Relaxed structures from a DFT study of SiCl3I adsorbed on Si-terminated NiSi2(111)

They can include metastable forms and reference structures, such as a clean host or a free molecule. Learned potentials proposed many of the starting structures, and made any amorphous part.

A slab (Cl3INi36Si73), relaxed in rev-vdW-DF2 with the first 54 atoms held:
113
Lattice="11.5344 0 0 -5.7672 9.9891 0 0 0 30" pbc="T T F"
Si 0 2.22 6
Si 3.845 2.22 6
Si 7.69 2.22 6
Si -1.922 5.55 6
Si 1.922 5.55 6
Si 5.767 5.55 6
Si -3.845 8.879 6
Si 0 8.879 6
Si 3.845 8.879 6
Ni 1.922 1.11 6.785
Ni 5.767 1.11 6.785
Ni 9.612 1.11 6.785
Ni 0 4.44 6.785
Ni 3.845 4.44 6.785
Ni 7.69 4.44 6.785
Ni -1.922 7.769 6.785
Ni 1.922 7.769 6.785
Ni 5.767 7.769 6.785
Si 0 0 7.57
Si 3.845 0 7.57
Si 7.69 0 7.57
Si -1.922 3.33 7.57
Si 1.922 3.33 7.57
Si 5.767 3.33 7.57
Si -3.845 6.659 7.57
Si 0 6.659 7.57
Si 3.845 6.659 7.57
Si 1.922 1.11 9.139
Si 5.767 1.11 9.139
Si 9.612 1.11 9.139
Si 0 4.44 9.139
Si 3.845 4.44 9.139
Si 7.69 4.44 9.139
Si -1.922 7.769 9.139
Si 1.922 7.769 9.139
Si 5.767 7.769 9.139
Ni 0 0 9.924
Ni 3.845 0 9.924
Ni 7.69 0 9.924
Ni -1.922 3.33 9.924
Ni 1.922 3.33 9.924
Ni 5.767 3.33 9.924
Ni -3.845 6.659 9.924
Ni 0 6.659 9.924
Ni 3.845 6.659 9.924
Si 0 2.22 10.709
Si 3.845 2.22 10.709
Si 7.69 2.22 10.709
Si -1.922 5.55 10.709
Si 1.922 5.55 10.709
Si 5.767 5.55 10.709
Si -3.845 8.879 10.709
Si 0 8.879 10.709
Si 3.845 8.879 10.709
Si -1.888 3.31 12.271
Si 1.957 3.309 12.271
Si 5.801 3.31 12.27
Si -3.811 6.64 12.271
Si 0.034 6.64 12.272
Si 3.879 6.64 12.272
Si -5.733 9.97 12.272
Si -1.889 9.97 12.271
Si 1.957 9.97 12.272
Ni 0.037 2.198 13.065
Ni 3.882 2.199 13.066
Ni 7.726 2.2 13.063
Ni -1.886 5.528 13.065
Ni 1.96 5.527 13.062
Ni 5.805 5.527 13.063
Ni -3.808 8.859 13.065
Ni 0.035 8.859 13.062
Ni 3.882 8.858 13.064
Si 9.65 1.088 13.85
Si 1.961 7.747 13.847
Si 5.807 7.746 13.85
Si 1.962 1.088 13.853
Si 5.807 1.088 13.853
Si 0.039 4.417 13.852
Si 3.884 4.418 13.853
Si 7.728 4.417 13.853
Si -1.883 7.747 13.852
Si 0.056 2.187 15.445
Si 3.9 2.188 15.446
Si 7.744 2.19 15.443
Si -1.869 5.517 15.444
Si 1.978 5.516 15.441
Si 5.824 5.516 15.443
Si -3.79 8.849 15.445
Si 0.053 8.849 15.442
Si 3.903 8.849 15.445
Ni 1.977 7.737 16.149
Ni 1.979 1.079 16.16
Ni 5.823 1.079 16.16
Ni 9.667 1.08 16.153
Ni 0.055 4.407 16.158
Ni 3.901 4.408 16.16
Ni 7.745 4.408 16.161
Ni -1.868 7.738 16.158
Ni 5.824 7.736 16.153
Si -1.867 3.297 16.888
Si 1.978 3.299 16.887
Si 5.822 3.298 16.889
Si -3.79 6.628 16.888
Si 0.055 6.628 16.876
Si 3.901 6.629 16.881
Si -5.712 9.957 16.89
Si -1.867 9.957 16.887
Si 1.978 9.958 16.881
Cl 1.879 5.765 20.092
Cl 0.222 8.65 20.086
I 3.897 8.843 20.123
Si 1.869 7.679 20.816
Cl 1.746 7.614 22.852

A slab (Cl3INi36Si73), relaxed in rev-vdW-DF2 with the first 54 atoms held:
113
Lattice="11.5344 0 0 -5.7672 9.9891 0 0 0 30" pbc="T T F"
Si 0 2.22 6
Si 3.845 2.22 6
Si 7.69 2.22 6
Si -1.922 5.55 6
Si 1.922 5.55 6
Si 5.767 5.55 6
Si -3.845 8.879 6
Si 0 8.879 6
Si 3.845 8.879 6
Ni 1.922 1.11 6.785
Ni 5.767 1.11 6.785
Ni 9.612 1.11 6.785
Ni 0 4.44 6.785
Ni 3.845 4.44 6.785
Ni 7.69 4.44 6.785
Ni -1.922 7.769 6.785
Ni 1.922 7.769 6.785
Ni 5.767 7.769 6.785
Si 0 0 7.57
Si 3.845 0 7.57
Si 7.69 0 7.57
Si -1.922 3.33 7.57
Si 1.922 3.33 7.57
Si 5.767 3.33 7.57
Si -3.845 6.659 7.57
Si 0 6.659 7.57
Si 3.845 6.659 7.57
Si 1.922 1.11 9.139
Si 5.767 1.11 9.139
Si 9.612 1.11 9.139
Si 0 4.44 9.139
Si 3.845 4.44 9.139
Si 7.69 4.44 9.139
Si -1.922 7.769 9.139
Si 1.922 7.769 9.139
Si 5.767 7.769 9.139
Ni 0 0 9.924
Ni 3.845 0 9.924
Ni 7.69 0 9.924
Ni -1.922 3.33 9.924
Ni 1.922 3.33 9.924
Ni 5.767 3.33 9.924
Ni -3.845 6.659 9.924
Ni 0 6.659 9.924
Ni 3.845 6.659 9.924
Si 0 2.22 10.709
Si 3.845 2.22 10.709
Si 7.69 2.22 10.709
Si -1.922 5.55 10.709
Si 1.922 5.55 10.709
Si 5.767 5.55 10.709
Si -3.845 8.879 10.709
Si 0 8.879 10.709
Si 3.845 8.879 10.709
Si -1.889 3.311 12.272
Si 1.957 3.311 12.271
Si 5.801 3.31 12.272
Si -3.811 6.64 12.271
Si 0.034 6.64 12.27
Si 3.878 6.639 12.271
Si -5.733 9.969 12.272
Si -1.889 9.97 12.271
Si 1.956 9.969 12.272
Ni 0.038 2.2 13.062
Ni 3.881 2.2 13.065
Ni 7.726 2.199 13.063
Ni -1.885 5.529 13.063
Ni 1.959 5.528 13.066
Ni 5.803 5.528 13.065
Ni -3.807 8.858 13.064
Ni 0.036 8.857 13.063
Ni 3.881 8.857 13.062
Si 5.806 1.087 13.85
Si 9.652 1.087 13.847
Si 7.729 4.418 13.85
Si 1.962 1.088 13.852
Si 0.038 4.418 13.853
Si 3.883 4.417 13.853
Si -1.883 7.746 13.853
Si 1.961 7.747 13.853
Si 5.806 7.747 13.852
Si 0.057 2.189 15.442
Si 3.9 2.189 15.445
Si 7.742 2.189 15.445
Si -1.868 5.52 15.443
Si 1.976 5.518 15.446
Si 5.821 5.517 15.445
Si -3.788 8.846 15.444
Si 0.053 8.847 15.443
Si 3.9 8.845 15.442
Ni 9.668 1.078 16.148
Ni 1.978 1.078 16.158
Ni 5.82 1.077 16.153
Ni 0.054 4.408 16.16
Ni 3.898 4.409 16.159
Ni 7.745 4.41 16.153
Ni -1.867 7.737 16.161
Ni 1.977 7.738 16.16
Ni 5.823 7.737 16.158
Si -1.869 3.298 16.881
Si 1.977 3.298 16.887
Si 5.821 3.299 16.89
Si -3.791 6.627 16.888
Si 0.055 6.628 16.888
Si 3.9 6.628 16.887
Si -5.712 9.957 16.876
Si -1.867 9.958 16.888
Si 1.977 9.959 16.881
Cl -0.109 1.984 20.089
I 7.751 2.184 20.122
Cl 3.995 9.091 20.088
Si 9.776 1.015 20.815
Cl 9.895 0.946 22.851

A slab (Cl3INi36Si73), relaxed in rev-vdW-DF2 with the first 54 atoms held:
113
Lattice="11.5344 0 0 -5.7672 9.9891 0 0 0 30" pbc="T T F"
Si 0 2.22 6
Si 3.845 2.22 6
Si 7.69 2.22 6
Si -1.922 5.55 6
Si 1.922 5.55 6
Si 5.767 5.55 6
Si -3.845 8.879 6
Si 0 8.879 6
Si 3.845 8.879 6
Ni 1.922 1.11 6.785
Ni 5.767 1.11 6.785
Ni 9.612 1.11 6.785
Ni 0 4.44 6.785
Ni 3.845 4.44 6.785
Ni 7.69 4.44 6.785
Ni -1.922 7.769 6.785
Ni 1.922 7.769 6.785
Ni 5.767 7.769 6.785
Si 0 0 7.57
Si 3.845 0 7.57
Si 7.69 0 7.57
Si -1.922 3.33 7.57
Si 1.922 3.33 7.57
Si 5.767 3.33 7.57
Si -3.845 6.659 7.57
Si 0 6.659 7.57
Si 3.845 6.659 7.57
Si 1.922 1.11 9.139
Si 5.767 1.11 9.139
Si 9.612 1.11 9.139
Si 0 4.44 9.139
Si 3.845 4.44 9.139
Si 7.69 4.44 9.139
Si -1.922 7.769 9.139
Si 1.922 7.769 9.139
Si 5.767 7.769 9.139
Ni 0 0 9.924
Ni 3.845 0 9.924
Ni 7.69 0 9.924
Ni -1.922 3.33 9.924
Ni 1.922 3.33 9.924
Ni 5.767 3.33 9.924
Ni -3.845 6.659 9.924
Ni 0 6.659 9.924
Ni 3.845 6.659 9.924
Si 0 2.22 10.709
Si 3.845 2.22 10.709
Si 7.69 2.22 10.709
Si -1.922 5.55 10.709
Si 1.922 5.55 10.709
Si 5.767 5.55 10.709
Si -3.845 8.879 10.709
Si 0 8.879 10.709
Si 3.845 8.879 10.709
Si -1.889 3.31 12.272
Si 1.957 3.31 12.272
Si 5.801 3.31 12.271
Si -3.811 6.64 12.272
Si 0.034 6.64 12.272
Si 3.879 6.64 12.271
Si -5.734 9.969 12.271
Si -1.889 9.97 12.271
Si 1.956 9.969 12.27
Ni 0.036 2.197 13.062
Ni 3.882 2.198 13.064
Ni 7.725 2.198 13.063
Ni -1.887 5.529 13.063
Ni 1.96 5.53 13.062
Ni 5.803 5.529 13.065
Ni -3.809 8.858 13.065
Ni 0.037 8.859 13.063
Ni 3.881 8.858 13.066
Si 0.039 4.417 13.847
Si 7.728 4.416 13.85
Si -1.883 7.748 13.85
Si 1.961 1.087 13.852
Si 5.806 1.087 13.853
Si 9.65 1.088 13.853
Si 3.883 4.417 13.852
Si 1.96 7.747 13.853
Si 5.805 7.747 13.853
Si 0.054 2.186 15.442
Si 3.901 2.187 15.444
Si 7.742 2.187 15.443
Si -1.871 5.519 15.445
Si 1.978 5.519 15.442
Si 5.822 5.519 15.445
Si -3.792 8.847 15.445
Si 0.054 8.85 15.443
Si 3.898 8.848 15.446
Ni 0.055 4.407 16.149
Ni 1.977 1.078 16.158
Ni 5.822 1.078 16.161
Ni 9.666 1.079 16.16
Ni 3.9 4.408 16.158
Ni 7.742 4.407 16.153
Ni -1.868 7.74 16.153
Ni 1.976 7.738 16.16
Ni 5.819 7.739 16.159
Si -1.869 3.299 16.88
Si 1.976 3.298 16.877
Si 5.822 3.299 16.888
Si -3.792 6.628 16.89
Si 0.053 6.628 16.881
Si 3.898 6.628 16.887
Si -5.713 9.958 16.887
Si -1.869 9.957 16.888
Si 1.976 9.958 16.888
Cl 0.141 2.432 20.089
Cl 1.788 5.323 20.097
I -1.887 5.504 20.118
Si 0.141 4.345 20.817
Cl 0.254 4.276 22.853

A slab (Cl3INi36Si73), relaxed in rev-vdW-DF2 with the first 54 atoms held:
113
Lattice="11.5344 0 0 -5.7672 9.9891 0 0 0 30" pbc="T T F"
Si 0 2.22 6
Si 3.845 2.22 6
Si 7.69 2.22 6
Si -1.922 5.55 6
Si 1.922 5.55 6
Si 5.767 5.55 6
Si -3.845 8.879 6
Si 0 8.879 6
Si 3.845 8.879 6
Ni 1.922 1.11 6.785
Ni 5.767 1.11 6.785
Ni 9.612 1.11 6.785
Ni 0 4.44 6.785
Ni 3.845 4.44 6.785
Ni 7.69 4.44 6.785
Ni -1.922 7.769 6.785
Ni 1.922 7.769 6.785
Ni 5.767 7.769 6.785
Si 0 0 7.57
Si 3.845 0 7.57
Si 7.69 0 7.57
Si -1.922 3.33 7.57
Si 1.922 3.33 7.57
Si 5.767 3.33 7.57
Si -3.845 6.659 7.57
Si 0 6.659 7.57
Si 3.845 6.659 7.57
Si 1.922 1.11 9.139
Si 5.767 1.11 9.139
Si 9.612 1.11 9.139
Si 0 4.44 9.139
Si 3.845 4.44 9.139
Si 7.69 4.44 9.139
Si -1.922 7.769 9.139
Si 1.922 7.769 9.139
Si 5.767 7.769 9.139
Ni 0 0 9.924
Ni 3.845 0 9.924
Ni 7.69 0 9.924
Ni -1.922 3.33 9.924
Ni 1.922 3.33 9.924
Ni 5.767 3.33 9.924
Ni -3.845 6.659 9.924
Ni 0 6.659 9.924
Ni 3.845 6.659 9.924
Si 0 2.22 10.709
Si 3.845 2.22 10.709
Si 7.69 2.22 10.709
Si -1.922 5.55 10.709
Si 1.922 5.55 10.709
Si 5.767 5.55 10.709
Si -3.845 8.879 10.709
Si 0 8.879 10.709
Si 3.845 8.879 10.709
Si -1.889 3.312 12.271
Si 1.956 3.311 12.271
Si 5.801 3.31 12.269
Si -3.809 6.639 12.271
Si 0.034 6.64 12.272
Si 3.878 6.639 12.272
Si -5.733 9.969 12.273
Si -1.887 9.969 12.271
Si 1.956 9.969 12.272
Ni 0.037 2.2 13.062
Ni 3.882 2.199 13.063
Ni 7.725 2.2 13.062
Ni -1.885 5.528 13.068
Ni 1.959 5.528 13.067
Ni 5.804 5.526 13.062
Ni -3.807 8.857 13.062
Ni 0.037 8.858 13.067
Ni 3.88 8.857 13.063
Si 1.961 1.087 13.848
Si 9.65 1.089 13.845
Si 5.807 7.746 13.845
Si 5.806 1.088 13.852
Si 0.039 4.417 13.855
Si 3.885 4.417 13.853
Si 7.728 4.417 13.853
Si -1.883 7.747 13.855
Si 1.961 7.746 13.855
Si 0.055 2.191 15.442
Si 3.901 2.189 15.442
Si 7.743 2.191 15.44
Si -1.867 5.518 15.45
Si 1.977 5.518 15.447
Si 5.824 5.515 15.44
Si -3.787 8.846 15.442
Si 0.055 8.847 15.448
Si 3.899 8.847 15.444
Ni 1.979 1.079 16.15
Ni 9.665 1.081 16.146
Ni 5.824 7.734 16.145
Ni 5.822 1.079 16.159
Ni 0.056 4.407 16.164
Ni 3.901 4.407 16.16
Ni 7.745 4.408 16.161
Ni -1.867 7.738 16.164
Ni 1.979 7.738 16.164
Si -1.869 3.294 16.887
Si 1.98 3.295 16.885
Si 5.822 3.298 16.886
Si -3.793 6.629 16.888
Si 0.055 6.628 16.892
Si 3.905 6.627 16.884
Si -5.714 9.956 16.869
Si -1.869 9.96 16.886
Si 1.979 9.962 16.884
Cl 0.148 1.948 20.118
Cl -3.953 9.053 20.121
I 3.908 8.854 20.167
Si 0.167 0.036 20.848
Cl 0.292 0.111 22.885

A slab (Cl3INi36Si73), relaxed in rev-vdW-DF2 with the first 54 atoms held:
113
Lattice="11.5344 0 0 -5.7672 9.9891 0 0 0 30" pbc="T T F"
Si 0 2.22 6
Si 3.845 2.22 6
Si 7.69 2.22 6
Si -1.922 5.55 6
Si 1.922 5.55 6
Si 5.767 5.55 6
Si -3.845 8.879 6
Si 0 8.879 6
Si 3.845 8.879 6
Ni 1.922 1.11 6.785
Ni 5.767 1.11 6.785
Ni 9.612 1.11 6.785
Ni 0 4.44 6.785
Ni 3.845 4.44 6.785
Ni 7.69 4.44 6.785
Ni -1.922 7.769 6.785
Ni 1.922 7.769 6.785
Ni 5.767 7.769 6.785
Si 0 0 7.57
Si 3.845 0 7.57
Si 7.69 0 7.57
Si -1.922 3.33 7.57
Si 1.922 3.33 7.57
Si 5.767 3.33 7.57
Si -3.845 6.659 7.57
Si 0 6.659 7.57
Si 3.845 6.659 7.57
Si 1.922 1.11 9.139
Si 5.767 1.11 9.139
Si 9.612 1.11 9.139
Si 0 4.44 9.139
Si 3.845 4.44 9.139
Si 7.69 4.44 9.139
Si -1.922 7.769 9.139
Si 1.922 7.769 9.139
Si 5.767 7.769 9.139
Ni 0 0 9.924
Ni 3.845 0 9.924
Ni 7.69 0 9.924
Ni -1.922 3.33 9.924
Ni 1.922 3.33 9.924
Ni 5.767 3.33 9.924
Ni -3.845 6.659 9.924
Ni 0 6.659 9.924
Ni 3.845 6.659 9.924
Si 0 2.22 10.709
Si 3.845 2.22 10.709
Si 7.69 2.22 10.709
Si -1.922 5.55 10.709
Si 1.922 5.55 10.709
Si 5.767 5.55 10.709
Si -3.845 8.879 10.709
Si 0 8.879 10.709
Si 3.845 8.879 10.709
Si -1.889 3.309 12.271
Si 1.956 3.31 12.271
Si 5.801 3.31 12.27
Si -3.811 6.639 12.272
Si 0.035 6.639 12.272
Si 3.879 6.64 12.271
Si -5.733 9.969 12.272
Si -1.889 9.97 12.272
Si 1.957 9.97 12.271
Ni 0.036 2.198 13.065
Ni 3.882 2.2 13.063
Ni 7.726 2.198 13.066
Ni -1.886 5.527 13.062
Ni 1.96 5.528 13.064
Ni 5.803 5.527 13.063
Ni -3.809 8.858 13.064
Ni 0.038 8.859 13.062
Ni 3.882 8.859 13.065
Si -1.883 7.746 13.847
Si 1.962 1.088 13.85
Si 5.806 1.087 13.853
Si 9.651 1.087 13.853
Si 0.039 4.417 13.852
Si 3.884 4.417 13.853
Si 7.728 4.417 13.853
Si 1.962 7.747 13.852
Si 5.806 7.746 13.85
Si 0.054 2.187 15.445
Si 3.9 2.19 15.443
Si 7.744 2.188 15.446
Si -1.868 5.515 15.441
Si 1.98 5.516 15.444
Si 5.821 5.516 15.443
Si -3.792 8.848 15.445
Si 0.057 8.848 15.442
Si 3.9 8.848 15.445
Ni -1.866 7.736 16.149
Ni 1.978 1.079 16.154
Ni 5.822 1.078 16.16
Ni 9.665 1.079 16.159
Ni 0.056 4.407 16.157
Ni 3.9 4.407 16.161
Ni 7.744 4.408 16.16
Ni 1.978 7.737 16.157
Ni 5.821 7.736 16.154
Si -1.867 3.298 16.887
Si 1.977 3.297 16.888
Si 5.822 3.298 16.888
Si -3.791 6.628 16.881
Si 0.055 6.627 16.875
Si 3.9 6.628 16.888
Si -5.713 9.958 16.891
Si -1.869 9.957 16.881
Si 1.977 9.957 16.887
Cl -1.768 5.751 20.087
Cl -0.104 8.633 20.085
I -3.778 8.834 20.129
Si -1.752 7.664 20.815
Cl -1.626 7.593 22.851
